Relaxed point defects in ZnHgTe2 (I-42d)

Each is one defect in a periodic cell, named by the atoms that it adds and removes. Nearby atoms may have rearranged, and its site needn't be the most stable one. Unless it was free, the lattice is the bulk crystal's, which may come from another functional.

One Te vacancy (Hg12Te23Zn12, charge +2), relaxed in r2SCAN:
47
Lattice="3.1752 -9.5256 -6.2993 3.1752 9.5256 -6.2993 9.5256 -3.1752 6.2993" pbc="T T T"
Zn 6.353 -3.177 -9.514
Hg 9.927 -0.33 -9.056
Zn 6.017 3.563 -9.087
Te 4.74 -4.584 -7.919
Te 7.889 -1.75 -7.87
Te 4.748 1.703 -7.858
Hg 6.776 -6 -6.678
Zn 9.521 -3.174 -6.315
Zn 3.207 -3.136 -6.325
Zn 9.511 3.147 -6.286
Hg 6.383 0.019 -6.217
Hg 12.668 -0.04 -6.212
Hg 6.308 6.285 -6.206
Te 8.125 -4.703 -4.651
Te 14.423 -4.737 -4.707
Te 4.587 -1.563 -4.74
Te 10.907 -1.58 -4.72
Te 8.104 1.599 -4.707
Te 4.572 4.706 -4.709
Zn 9.577 -6.357 -3.184
Hg 12.632 -3.144 -3.154
Zn 3.125 0.016 -3.209
Hg 12.688 3.146 -3.182
Hg 6.325 -3.076 -3.137
Zn 9.517 0.017 -3.14
Hg 6.379 3.178 -3.123
Te 11.055 -11.231 -1.633
Te 4.813 -4.882 -1.557
Te 11.121 -4.926 -1.587
Te 1.636 -1.487 -1.609
Te 7.961 -1.425 -1.566
Te 4.769 1.362 -1.61
Te 11.11 1.435 -1.584
Te 7.939 4.938 -1.577
Te 7.993 -7.728 -1.547
Zn 12.336 5.948 -0.427
Hg 9.518 -3.208 0.01
Zn 6.4 0.012 -0.014
Zn 12.675 -0.015 -0.035
Hg 9.517 3.164 0.002
Te 11.303 -7.946 1.513
Te 4.942 -1.608 1.511
Te 11.253 -1.592 1.538
Te 7.777 -4.784 1.559
Te 7.787 1.582 1.568
Zn 6.34 -3.202 3.095
Hg 9.549 -0.023 3.106

One Te vacancy (Hg12Te23Zn12, charge -2), relaxed in r2SCAN:
47
Lattice="3.1752 -9.5256 -6.2993 3.1752 9.5256 -6.2993 9.5256 -3.1752 6.2993" pbc="T T T"
Zn 6.366 -3.241 -9.328
Te 8.089 -1.667 -8.074
Te 4.962 1.778 -7.967
Te 4.967 -4.738 -7.68
Zn 3.313 -3.16 -6.417
Zn 9.506 -3.178 -6.383
Zn 3.293 3.156 -6.374
Hg 6.553 -0.123 -6.332
Hg 6.482 6.425 -6.042
Te 8.116 -4.848 -4.869
Hg 5.323 -6.454 -4.751
Te 4.694 -1.575 -4.751
Te 10.982 -1.577 -4.793
Te 14.409 -4.906 -4.725
Te 8.132 1.636 -4.723
Te 4.636 4.736 -4.702
Hg 4.963 -9.453 -4.503
Hg 6.557 -3.199 -3.228
Hg 12.789 -3.098 -3.199
Zn 9.559 0.006 -3.201
Zn 9.497 -6.29 -3.126
Zn 3.252 -6.044 -3.106
Zn 3.34 0.055 -3.138
Hg 6.267 3.042 -3.002
Te 7.829 -7.834 -1.778
Te 1.723 -1.549 -1.678
Te 11.2 -4.879 -1.617
Te 7.993 -1.398 -1.563
Te 11.164 1.409 -1.601
Te 7.981 4.904 -1.617
Te 11.239 -11.291 -1.53
Te 4.856 -4.765 -1.472
Te 4.631 1.49 -1.368
Hg 9.449 -9.446 -0.155
Zn 6.474 -6.392 -0.077
Zn 12.694 6.03 -0.132
Hg 9.626 -3.146 0.023
Zn 6.279 -0.052 -0.02
Hg 9.432 3.077 0.017
Te 11.307 -7.915 1.447
Te 7.823 -4.737 1.548
Te 11.374 -1.55 1.573
Te 7.757 1.528 1.628
Te 4.907 -1.422 1.777
Hg 9.554 -6.392 3.084
Zn 6.407 -3.121 3.133
Hg 9.658 0.133 3.241

One Te vacancy (Hg12Te23Zn12, charge -1, atomic moments summing to 0.7 μB), relaxed in r2SCAN:
47
Lattice="3.1752 -9.5256 -6.2993 3.1752 9.5256 -6.2993 9.5256 -3.1752 6.2993" pbc="T T T"
Zn 6.416 -3.27 -9.309
Te 8.092 -1.653 -8.085
Te 4.937 1.777 -7.955
Te 4.906 -4.736 -7.682
Zn 9.494 -3.193 -6.382
Zn 3.275 -3.14 -6.388
Zn 3.275 3.162 -6.357
Hg 6.53 -0.128 -6.344
Hg 6.501 6.363 -6.061
Hg 5.253 -6.416 -4.964
Te 8.061 -4.868 -4.855
Te 10.966 -1.607 -4.781
Te 8.142 1.611 -4.751
Te 14.474 -4.876 -4.675
Te 4.686 -1.569 -4.747
Te 4.652 4.717 -4.698
Hg 5.159 -9.346 -4.428
Hg 6.561 -3.159 -3.221
Hg 12.772 -3.102 -3.176
Zn 9.564 0.007 -3.202
Zn 9.494 -6.306 -3.131
Zn 3.201 -6.056 -3.105
Zn 3.357 0.072 -3.127
Hg 6.306 3.006 -3.037
Te 7.828 -7.853 -1.789
Te 11.178 -4.882 -1.622
Te 1.755 -1.526 -1.633
Te 7.999 -1.39 -1.558
Te 11.161 1.419 -1.593
Te 7.967 4.894 -1.608
Te 11.227 -11.305 -1.51
Te 4.871 -4.809 -1.535
Te 4.643 1.523 -1.369
Hg 9.418 -9.474 -0.148
Zn 6.48 -6.405 -0.083
Zn 12.71 6.023 -0.112
Hg 9.624 -3.146 0.023
Zn 6.297 -0.022 -0.029
Hg 9.475 3.117 0.024
Te 11.277 -7.91 1.456
Te 7.808 -4.725 1.542
Te 11.37 -1.56 1.583
Te 7.782 1.55 1.62
Te 4.904 -1.435 1.734
Hg 9.537 -6.346 3.126
Zn 6.388 -3.138 3.166
Hg 9.629 0.076 3.227

One Hg vacancy (Hg11Te24Zn12, charge -2), relaxed in r2SCAN:
47
Lattice="3.1752 -9.5256 -6.2993 3.1752 9.5256 -6.2993 9.5256 -3.1752 6.2993" pbc="T T T"
Zn 6.458 -3.133 -9.402
Zn 6.263 3.137 -9.392
Hg 9.429 -0.119 -9.314
Te 4.774 -4.579 -7.862
Te 7.776 -1.643 -7.7
Te 4.924 1.654 -7.707
Zn 9.462 -3.154 -6.403
Zn 3.233 3.145 -6.405
Hg 6.361 -6.371 -6.267
Hg 12.661 0.001 -6.252
Hg 6.368 6.294 -6.26
Zn 3.219 -3.112 -6.237
Zn 9.475 3.102 -6.245
Te 4.715 -1.422 -4.912
Te 7.97 1.409 -4.938
Te 4.595 -7.943 -4.696
Te 8.088 -4.735 -4.718
Te 14.461 -4.745 -4.684
Te 10.932 -1.628 -4.722
Te 4.593 4.732 -4.709
Zn 9.466 0.08 -3.26
Hg 6.497 3.063 -3.271
Zn 9.514 -6.336 -3.163
Hg 6.198 -3.072 -3.239
Zn 3.226 -0.097 -3.228
Hg 12.707 3.175 -3.123
Hg 12.783 -3.024 -3.029
Te 11.109 -11.268 -1.575
Te 7.926 -7.776 -1.59
Te 4.785 -4.93 -1.596
Te 11.133 -4.922 -1.595
Te 1.609 -1.427 -1.568
Te 7.935 -1.424 -1.618
Te 4.759 1.434 -1.619
Te 11.086 1.419 -1.598
Te 7.929 4.905 -1.602
Zn 6.342 -0.007 -0.051
Hg 9.537 -3.165 -0.006
Zn 0.006 -0.003 0.004
Hg 9.553 3.2 0.033
Te 11.281 -7.935 1.574
Te 7.773 -4.771 1.556
Te 4.912 -1.565 1.584
Te 11.295 -1.579 1.563
Te 7.769 1.58 1.564
Zn 6.349 -3.178 3.131
Hg 9.564 0.01 3.172

One Zn vacancy (Hg12Te24Zn11, charge -2), relaxed in r2SCAN:
47
Lattice="3.1752 -9.5256 -6.2993 3.1752 9.5256 -6.2993 9.5256 -3.1752 6.2993" pbc="T T T"
Zn 6.265 -3.15 -9.498
Te 4.768 -4.639 -7.888
Te 7.948 -1.763 -7.911
Te 4.77 1.756 -7.897
Zn 9.545 -3.168 -6.327
Hg 6.368 -0.01 -6.327
Hg 6.261 -6.419 -6.145
Te 4.459 -8.046 -4.828
Te 14.588 -4.674 -4.821
Te 4.612 -1.605 -4.752
Te 8.104 -4.764 -4.739
Te 10.976 -1.61 -4.714
Te 8.094 1.594 -4.717
Te 4.601 4.778 -4.743
Hg 6.271 -9.397 -3.211
Zn 3.257 -6.389 -3.215
Zn 9.525 -6.354 -3.153
Hg 12.804 -3.294 -3.2
Zn 9.55 -0.006 -3.163
Hg 6.36 -3.179 -3.129
Zn 3.14 -0.094 -3.136
Hg 6.332 3.207 -3.107
Te 7.941 -7.781 -1.563
Te 4.757 -4.925 -1.575
Te 11.109 -4.915 -1.574
Te 7.952 -1.424 -1.563
Te 4.726 1.434 -1.587
Te 11.12 1.447 -1.588
Te 7.975 4.917 -1.564
Te 11.18 -11.425 -1.497
Te 1.504 -1.293 -1.493
Hg 9.596 -9.631 -0.094
Hg 3.108 -3.089 -0.105
Zn 12.706 -6.389 -0.035
Zn 6.363 -6.338 0.001
Zn 6.318 0.007 -0.026
Zn 12.7 -0.004 -0.021
Hg 9.532 -3.189 0.086
Hg 9.621 3.21 0.16
Te 11.272 -7.96 1.556
Te 7.761 -4.772 1.619
Te 4.883 -1.563 1.562
Te 11.284 -1.571 1.602
Te 7.77 1.58 1.566
Hg 9.674 -6.294 3.233
Zn 6.353 -3.072 3.156
Hg 9.4 -0.076 3.258

One interstitial Te atom (Hg12Te25Zn12, charge -2), loosely relaxed in r2SCAN:
49
Lattice="3.1752 -9.5256 -6.2993 3.1752 9.5256 -6.2993 9.5256 -3.1752 6.2993" pbc="T T T"
Zn 6.352 -3.18 -9.449
Hg 9.501 0.032 -9.402
Te 4.639 -4.618 -8.032
Te 7.904 -1.709 -7.867
Te 4.833 1.768 -7.932
Hg 6.218 -6.421 -6.604
Zn 9.56 -3.133 -6.369
Zn 3.287 3.124 -6.285
Hg 6.356 0.048 -6.165
Te 8.022 -4.799 -5.013
Te 4.621 -1.803 -4.937
Te 4.63 -7.902 -4.755
Te 14.522 -4.746 -4.758
Te 10.995 -1.587 -4.773
Te 8.16 1.734 -4.795
Te 4.666 4.789 -4.703
Te 2.479 1.447 -4.451
Te 10.846 -7.405 -4.327
Hg 6.311 -3.508 -3.371
Zn 9.455 -0.078 -3.273
Zn 3.181 -6.314 -3.234
Hg 12.767 -3.165 -3.169
Hg 6.361 3.13 -3.087
Zn 9.19 -5.982 -3.046
Zn 3.614 -0.342 -3.025
Hg 12.508 3.009 -2.961
Te 7.298 -1.161 -2.401
Te 11.192 -11.245 -1.584
Te 4.709 -4.891 -1.583
Te 11.028 -4.767 -1.584
Te 1.628 -1.465 -1.614
Te 7.977 4.965 -1.624
Te 7.92 -7.72 -1.531
Te 10.974 1.281 -1.434
Te 4.899 1.364 -1.417
Zn 12.572 -6.381 -0.186
Hg 9.636 -9.54 0.002
Zn 6.379 -6.212 -0.031
Zn 0.066 0.018 -0.047
Hg 3.201 -3.072 0.072
Hg 9.424 3.22 0.106
Te 8.741 -0.809 0.289
Hg 10.068 -3.249 0.467
Zn 6.422 0.342 0.488
Te 11.25 -7.862 1.577
Te 7.867 -4.752 1.603
Te 4.946 -1.525 1.67
Hg 9.623 -0.104 2.812
Zn 6.447 -3.149 3.146

One interstitial Te atom (Hg12Te25Zn12, charge -1, atomic moments summing to 0.6 μB), loosely relaxed in r2SCAN:
49
Lattice="3.1752 -9.5256 -6.2993 3.1752 9.5256 -6.2993 9.5256 -3.1752 6.2993" pbc="T T T"
Zn 6.343 -3.183 -9.42
Hg 9.464 0.049 -9.371
Te 4.691 -4.633 -7.965
Te 4.825 1.792 -7.914
Te 7.905 -1.725 -7.835
Hg 6.296 -6.387 -6.496
Zn 9.559 -3.143 -6.339
Zn 3.253 3.135 -6.285
Hg 6.362 0.062 -6.218
Hg 6.347 6.405 -6.212
Te 8.122 -4.819 -4.891
Te 8.149 1.777 -4.857
Te 4.589 -1.648 -4.838
Te 11.066 -1.583 -4.829
Te 4.629 -7.898 -4.74
Te 14.501 -4.757 -4.73
Te 4.631 4.762 -4.681
Te 10.895 -7.522 -4.425
Hg 6.272 -3.482 -3.414
Zn 9.58 0.034 -3.441
Zn 3.195 -6.308 -3.211
Hg 12.776 -3.132 -3.161
Hg 6.372 3.136 -3.094
Zn 9.38 -6.052 -2.981
Zn 3.45 -0.193 -2.978
Hg 12.638 3.001 -2.951
Te 7.423 -1.098 -2.55
Te 11.191 -11.256 -1.604
Te 4.721 -4.858 -1.588
Te 1.603 -1.453 -1.554
Te 7.961 4.939 -1.588
Te 7.951 -7.725 -1.548
Te 11.124 -4.772 -1.533
Te 11.017 1.293 -1.5
Te 4.889 1.38 -1.424
Zn 12.688 -6.358 -0.117
Zn 6.401 -6.206 -0.089
Hg 9.67 -9.492 -0.04
Te 8.603 -0.953 0.012
Zn 0.032 0.024 -0.006
Hg 9.5 3.197 0.046
Hg 9.883 -3.401 0.499
Zn 6.325 0.25 0.491
Te 11.296 -7.86 1.572
Te 7.804 -4.828 1.686
Te 4.886 -1.561 1.718
Te 11.752 -1.68 1.802
Hg 9.535 -0.083 2.825
Zn 6.399 -3.162 3.184

One interstitial Hg atom (Hg13Te24Zn12, charge +2), loosely relaxed in r2SCAN:
49
Lattice="3.1752 -9.5256 -6.2993 3.1752 9.5256 -6.2993 9.5256 -3.1752 6.2993" pbc="T T T"
Zn 6.457 -3.136 -9.418
Te 4.885 1.647 -7.894
Te 4.895 -4.562 -7.845
Te 7.969 -1.698 -7.841
Zn 3.269 -3.191 -6.308
Zn 9.498 -3.11 -6.279
Zn 3.302 3.033 -6.339
Zn 9.514 3.151 -6.278
Hg 6.394 6.265 -6.283
Hg 6.447 -6.322 -6.225
Hg 6.366 -0.067 -6.207
Te 4.56 4.753 -4.765
Te 4.721 -7.921 -4.705
Te 8.175 -4.746 -4.674
Te 4.643 -1.638 -4.676
Te 10.948 -1.547 -4.737
Te 8.063 1.611 -4.702
Te 14.571 -4.544 -4.555
Zn 3.25 -6.39 -3.153
Zn 9.363 -0.065 -3.199
Hg 6.232 3.113 -3.193
Hg 6.415 -9.532 -3.113
Zn 9.467 -6.391 -3.063
Hg 6.377 -3.2 -3.082
Zn 3.23 -0.032 -3.145
Hg 12.485 -3.049 -2.954
Te 11.356 1.172 -1.859
Te 7.823 5.113 -1.771
Te 4.794 -4.962 -1.565
Te 11.19 -11.248 -1.542
Te 7.929 -7.806 -1.49
Te 11.124 -5.003 -1.54
Te 7.957 -1.471 -1.509
Te 1.662 -1.436 -1.535
Te 4.774 1.397 -1.53
Hg 11.062 3.085 -0.067
Hg 9.582 -9.504 0.045
Hg 9.557 -3.237 0.039
Zn 6.295 -0.111 0.014
Zn 0.139 0.068 -0.003
Hg 8.108 3.235 0.038
Te 11.403 -7.983 1.54
Te 11.352 -1.652 1.541
Te 7.826 -4.833 1.589
Te 4.915 -1.671 1.613
Te 7.688 1.324 1.821
Hg 9.761 -6.283 3.028
Zn 6.566 -3.119 3.083
Hg 9.853 -0.128 3.329

One interstitial Hg atom (Hg13Te24Zn12, charge +1, atomic moments summing to 0.6 μB), relaxed in r2SCAN:
49
Lattice="3.1752 -9.5256 -6.2993 3.1752 9.5256 -6.2993 9.5256 -3.1752 6.2993" pbc="T T T"
Zn 6.486 -3.151 -9.397
Te 4.871 -4.58 -7.882
Te 4.897 1.643 -7.88
Te 7.992 -1.708 -7.813
Zn 3.327 -9.436 -6.296
Zn 3.277 -3.187 -6.329
Zn 9.518 -3.122 -6.256
Zn 3.294 3.017 -6.345
Hg 6.373 6.262 -6.252
Hg 6.438 -6.305 -6.235
Hg 6.385 -0.062 -6.225
Zn 9.501 3.155 -6.243
Te 4.541 4.732 -4.77
Te 4.735 -7.896 -4.695
Te 8.162 -4.737 -4.667
Te 4.639 -1.625 -4.686
Te 10.978 -1.588 -4.727
Te 8.086 1.587 -4.67
Te 14.697 -4.532 -4.524
Zn 3.216 -0.018 -3.16
Zn 9.464 -0.048 -3.166
Hg 6.238 3.117 -3.211
Hg 6.418 -9.526 -3.093
Zn 3.245 -6.374 -3.143
Hg 6.384 -3.181 -3.08
Zn 9.445 -6.36 -3.035
Hg 12.612 -3.136 -3.048
Te 11.507 1.122 -1.942
Te 7.719 5.128 -1.791
Te 11.137 -4.977 -1.55
Te 11.174 -11.278 -1.533
Te 7.918 -7.792 -1.452
Te 4.794 -4.948 -1.549
Te 1.674 -1.418 -1.531
Te 7.97 -1.439 -1.512
Te 4.759 1.406 -1.549
Hg 10.977 3.063 -0.097
Hg 9.553 -3.231 0.038
Zn 6.264 -0.112 -0.008
Hg 8.254 3.118 -0.002
Hg 9.592 -9.524 0.06
Te 11.413 -7.959 1.536
Te 7.8 -4.799 1.607
Te 4.892 -1.665 1.602
Te 11.32 -1.625 1.55
Te 7.519 1.279 1.885
Hg 9.758 -6.235 3.02
Zn 6.465 -3.148 3.142
Hg 9.709 -0.059 3.244

One interstitial Zn atom (Hg12Te24Zn13, charge +2), relaxed in r2SCAN:
49
Lattice="3.1752 -9.5256 -6.2993 3.1752 9.5256 -6.2993 9.5256 -3.1752 6.2993" pbc="T T T"
Zn 6.336 3.151 -9.471
Zn 6.333 -3.193 -9.393
Hg 9.496 0.009 -9.375
Te 4.748 -4.624 -7.854
Te 7.913 -1.758 -7.862
Te 4.787 1.716 -7.863
Zn 3.181 -3.198 -6.301
Zn 9.469 -3.193 -6.294
Hg 6.306 -6.324 -6.213
Hg 6.3 -0.086 -6.248
Te 10.933 -1.583 -4.767
Te 8.066 1.578 -4.769
Te 4.593 -7.963 -4.699
Te 8.089 -4.768 -4.706
Te 14.418 -4.764 -4.714
Te 4.589 -1.653 -4.688
Te 4.582 4.756 -4.743
Zn 9.416 -0.069 -3.254
Zn 9.473 -6.389 -3.17
Zn 3.202 0.013 -3.244
Hg 6.383 -3.189 -3.089
Hg 12.427 -3 -2.892
Hg 6.53 2.951 -2.89
Te 11.089 -11.296 -1.567
Te 7.934 -7.798 -1.552
Te 4.767 -4.973 -1.6
Te 11.071 -5.001 -1.562
Te 7.918 4.965 -1.578
Te 1.592 -1.477 -1.523
Te 7.955 -1.436 -1.548
Te 4.669 1.404 -1.543
Te 11.073 1.419 -1.545
Zn 12.635 3.153 -0.06
Zn 12.698 -12.656 -0.003
Hg 9.549 -9.522 0.007
Zn 6.357 -6.363 -0.02
Hg 9.529 -3.234 0.03
Zn 12.688 -0.098 -0.007
Zn 6.328 -0.016 -0.036
Hg 3.381 -3.216 0.056
Hg 9.324 3.17 0.082
Te 11.277 -7.957 1.579
Te 7.746 -4.781 1.581
Te 11.228 -1.608 1.583
Te 4.933 -1.542 1.628
Te 7.729 1.513 1.62
Hg 9.515 -6.372 3.063
Zn 6.359 -3.175 3.128
Hg 9.523 -0.025 3.219

One interstitial Zn atom (Hg12Te24Zn13, charge +1, atomic moments summing to 0.6 μB), relaxed in r2SCAN:
49
Lattice="3.1752 -9.5256 -6.2993 3.1752 9.5256 -6.2993 9.5256 -3.1752 6.2993" pbc="T T T"
Zn 6.325 -3.186 -9.399
Hg 9.501 0.005 -9.377
Zn 6.323 3.147 -9.439
Te 4.747 -4.628 -7.851
Te 7.92 -1.764 -7.856
Te 4.757 1.725 -7.857
Zn 3.18 -9.489 -6.299
Zn 9.507 -3.188 -6.297
Hg 6.325 -0.042 -6.263
Hg 12.697 -0.017 -6.263
Zn 9.523 3.146 -6.304
Hg 6.329 -6.354 -6.236
Te 4.591 -7.953 -4.69
Te 8.098 -4.773 -4.716
Te 14.41 -4.749 -4.696
Te 4.597 -1.637 -4.712
Te 10.915 -1.581 -4.726
Te 8.072 1.579 -4.734
Te 4.589 4.737 -4.709
Zn 9.485 -6.379 -3.152
Zn 9.427 -0.051 -3.206
Zn 3.208 0.001 -3.215
Hg 6.375 -3.189 -3.113
Zn 9.521 6.346 -3.138
Hg 12.56 -3.132 -3.036
Hg 6.376 3.075 -3.036
Te 11.091 -11.292 -1.556
Te 4.771 -4.968 -1.592
Te 1.61 -1.454 -1.551
Te 11.057 1.4 -1.571
Te 7.925 4.936 -1.567
Te 7.937 -7.796 -1.546
Te 11.059 -4.979 -1.546
Te 7.933 -1.445 -1.542
Te 4.696 1.381 -1.534
Zn 12.662 3.163 -0.073
Zn 12.695 -6.368 -0.007
Hg 9.518 -3.215 0.045
Zn 12.672 -0.077 -0.007
Zn 6.33 -0.024 -0.006
Hg 3.337 -3.224 0.062
Hg 9.367 3.162 0.064
Te 11.283 -7.965 1.576
Te 7.733 -4.771 1.585
Te 4.927 -1.562 1.637
Te 11.239 -1.607 1.596
Te 7.736 1.531 1.622
Hg 9.513 -6.372 3.061
Hg 9.517 -0.025 3.208

Te in place of one Zn atom (Hg12Te25Zn11, charge +2), relaxed in r2SCAN:
48
Lattice="3.1752 -9.5256 -6.2993 3.1752 9.5256 -6.2993 9.5256 -3.1752 6.2993" pbc="T T T"
Zn 6.431 -3.237 -9.407
Zn 6.279 3.226 -9.398
Hg 9.627 -0.099 -9.305
Te 4.763 -4.586 -7.854
Te 7.922 -1.747 -7.85
Te 4.777 1.746 -7.847
Hg 6.451 -6.284 -6.363
Zn 9.527 -3.183 -6.319
Zn 9.51 3.167 -6.318
Hg 6.364 0.005 -6.239
Hg 12.618 0.064 -6.19
Hg 6.436 6.216 -6.176
Te 8.109 -4.734 -4.714
Te 4.611 -1.601 -4.735
Te 10.923 -1.589 -4.728
Te 8.104 1.603 -4.725
Te 4.596 4.722 -4.716
Te 4.74 -7.824 -4.582
Te 14.258 -4.917 -4.526
Zn 9.518 -6.337 -3.169
Zn 9.506 0.009 -3.169
Zn 3.228 0.052 -3.23
Hg 12.597 3.079 -3.241
Zn 9.469 6.316 -3.219
Hg 6.37 -3.149 -3.127
Hg 6.372 3.158 -3.13
Hg 12.575 -3.059 -3.001
Te 10.971 -11.044 -1.784
Te 1.758 -1.632 -1.752
Te 7.945 -7.747 -1.572
Te 4.787 -4.93 -1.602
Te 11.075 -4.93 -1.558
Te 7.948 -1.419 -1.582
Te 4.762 1.419 -1.59
Te 11.099 1.405 -1.578
Te 7.933 4.94 -1.589
Hg 9.442 3.11 -0.082
Zn 12.697 -6.319 -0.019
Hg 9.492 -3.175 0.01
Zn 6.352 -0.015 -0.046
Zn 12.703 -0.001 -0.023
Te 12.668 6.324 -0.041
Te 11.297 -7.937 1.547
Te 4.912 -1.572 1.544
Te 11.277 -1.597 1.531
Te 7.757 -4.763 1.553
Te 7.729 1.585 1.556
Hg 9.657 0.129 3.008

Te in place of one Zn atom (Hg12Te25Zn11, charge +1, atomic moments summing to 0.6 μB), relaxed in r2SCAN:
48
Lattice="3.1752 -9.5256 -6.2993 3.1752 9.5256 -6.2993 9.5256 -3.1752 6.2993" pbc="T T T"
Zn 6.439 -3.224 -9.372
Te 7.981 -1.736 -7.862
Te 4.811 -4.6 -7.812
Te 4.809 1.782 -7.843
Zn 9.545 -3.186 -6.313
Hg 6.396 -0.003 -6.276
Hg 6.356 -6.385 -6.206
Hg 12.613 0.091 -6.176
Hg 6.444 6.212 -6.187
Te 4.65 -1.59 -4.757
Te 4.606 -7.956 -4.688
Te 8.116 -4.746 -4.725
Te 10.929 -1.582 -4.704
Te 8.109 1.616 -4.724
Te 4.602 4.741 -4.702
Te 14.209 -4.934 -4.42
Zn 3.29 0.087 -3.254
Zn 3.205 -6.35 -3.154
Zn 9.52 -6.331 -3.155
Zn 9.516 0.032 -3.154
Hg 12.699 3.1 -3.222
Hg 6.362 -9.49 -3.104
Hg 6.397 -3.152 -3.133
Hg 6.398 3.189 -3.108
Hg 12.58 -3.034 -2.945
Te 10.931 -10.976 -1.809
Te 1.867 -1.633 -1.799
Te 7.937 -7.74 -1.565
Te 4.804 -4.926 -1.604
Te 7.958 -1.41 -1.572
Te 11.116 1.448 -1.575
Te 4.768 1.466 -1.578
Te 7.98 4.951 -1.568
Te 11.061 -4.921 -1.527
Te 12.299 5.934 -0.402
Zn 6.326 -0.017 -0.057
Zn 6.354 -6.334 -0.008
Zn 12.71 -6.324 -0.024
Zn 12.711 0.02 -0.024
Hg 9.45 3.103 0.01
Hg 9.468 -3.178 0.053
Te 11.332 -7.96 1.539
Te 11.287 -1.58 1.53
Te 4.872 -1.548 1.534
Te 7.756 -4.762 1.608
Te 7.707 1.56 1.572
Hg 9.686 0.161 3.039
Zn 6.282 -3.141 3.074

Hg in place of one Te atom (Hg13Te23Zn12, charge +2), relaxed in r2SCAN:
48
Lattice="3.1752 -9.5256 -6.2993 3.1752 9.5256 -6.2993 9.5256 -3.1752 6.2993" pbc="T T T"
Zn 6.334 -3.215 -9.471
Zn 6.116 3.366 -9.199
Hg 9.793 -0.256 -9.145
Te 4.712 -4.622 -7.877
Te 7.858 -1.753 -7.856
Te 4.73 1.681 -7.847
Hg 6.662 -6.1 -6.579
Zn 9.494 -3.166 -6.29
Hg 6.351 0.012 -6.205
Hg 12.634 -0.036 -6.229
Zn 9.485 3.158 -6.244
Hg 6.292 6.256 -6.217
Hg 4.622 -7.889 -4.749
Te 14.402 -4.787 -4.685
Te 4.561 -1.581 -4.706
Te 10.894 -1.596 -4.696
Te 8.086 1.582 -4.675
Te 4.557 4.692 -4.694
Te 8.084 -4.718 -4.648
Zn 9.539 -6.355 -3.154
Hg 12.631 -3.171 -3.153
Zn 3.113 0.01 -3.175
Hg 12.691 3.145 -3.154
Hg 6.288 -3.106 -3.109
Zn 9.494 -0.01 -3.105
Hg 6.351 3.171 -3.115
Zn 9.503 6.309 -3.118
Te 11.071 -11.248 -1.569
Te 4.768 -4.932 -1.553
Te 11.094 -4.943 -1.562
Te 1.622 -1.48 -1.563
Te 4.755 1.35 -1.57
Te 11.103 1.421 -1.571
Te 7.943 -7.738 -1.539
Te 7.926 -1.444 -1.541
Te 7.901 4.927 -1.541
Zn 12.436 6.047 -0.239
Zn 12.694 -6.327 0.005
Hg 9.486 -3.225 0.014
Zn 6.366 -0.015 0.036
Zn 12.648 -0.02 -0.008
Hg 9.482 3.14 -0.031
Te 11.289 -7.974 1.546
Te 7.759 -4.787 1.608
Te 4.917 -1.641 1.553
Te 11.234 -1.609 1.554
Te 7.76 1.578 1.593
Hg 9.516 -0.032 3.102

Hg in place of one Te atom (Hg13Te23Zn12, charge -2), loosely relaxed in r2SCAN:
48
Lattice="3.1752 -9.5256 -6.2993 3.1752 9.5256 -6.2993 9.5256 -3.1752 6.2993" pbc="T T T"
Zn 6.376 -3.207 -9.362
Zn 6.43 3.104 -9.041
Te 8.085 -1.636 -8.097
Te 4.93 -4.71 -7.752
Te 4.708 1.671 -7.687
Zn 9.467 -3.148 -6.424
Zn 3.288 -3.282 -6.318
Hg 6.501 -0.205 -6.309
Hg 12.785 -0.09 -6.216
Hg 6.368 6.487 -6.069
Hg 6.163 -7.057 -5.732
Hg 3.538 -8.019 -4.963
Te 14.408 -4.892 -4.771
Te 8.142 -4.79 -4.844
Te 8.19 1.545 -4.775
Te 4.648 -1.65 -4.714
Te 10.977 -1.664 -4.738
Te 4.599 4.736 -4.702
Zn 9.527 -6.294 -3.185
Hg 6.475 -3.27 -3.196
Zn 3.267 0.003 -3.17
Zn 9.568 -0.05 -3.176
Hg 6.384 3.067 -3.17
Hg 12.776 -3.214 -3.146
Hg 5.497 -7.947 -2.901
Te 10.963 -11.284 -1.8
Te 11.201 -4.997 -1.561
Te 8.007 -1.494 -1.57
Te 1.615 -1.443 -1.609
Te 4.838 1.377 -1.604
Te 11.116 1.403 -1.582
Te 7.933 4.901 -1.639
Te 8.041 -7.793 -1.55
Te 4.808 -4.771 -1.387
Zn 12.379 6.121 -0.363
Zn 6.49 -6.339 0.007
Hg 9.609 -3.248 0.012
Zn 6.306 -0.157 -0.038
Hg 9.42 3.101 0.016
Zn 12.642 -0.011 0.069
Te 7.828 -4.765 1.628
Te 11.248 -1.599 1.643
Te 7.716 1.517 1.57
Te 11.455 -8.085 1.656
Te 4.755 -1.337 1.724
Zn 6.166 -3.139 2.947
Hg 9.621 -6.44 3.156
Hg 9.571 0.133 3.255
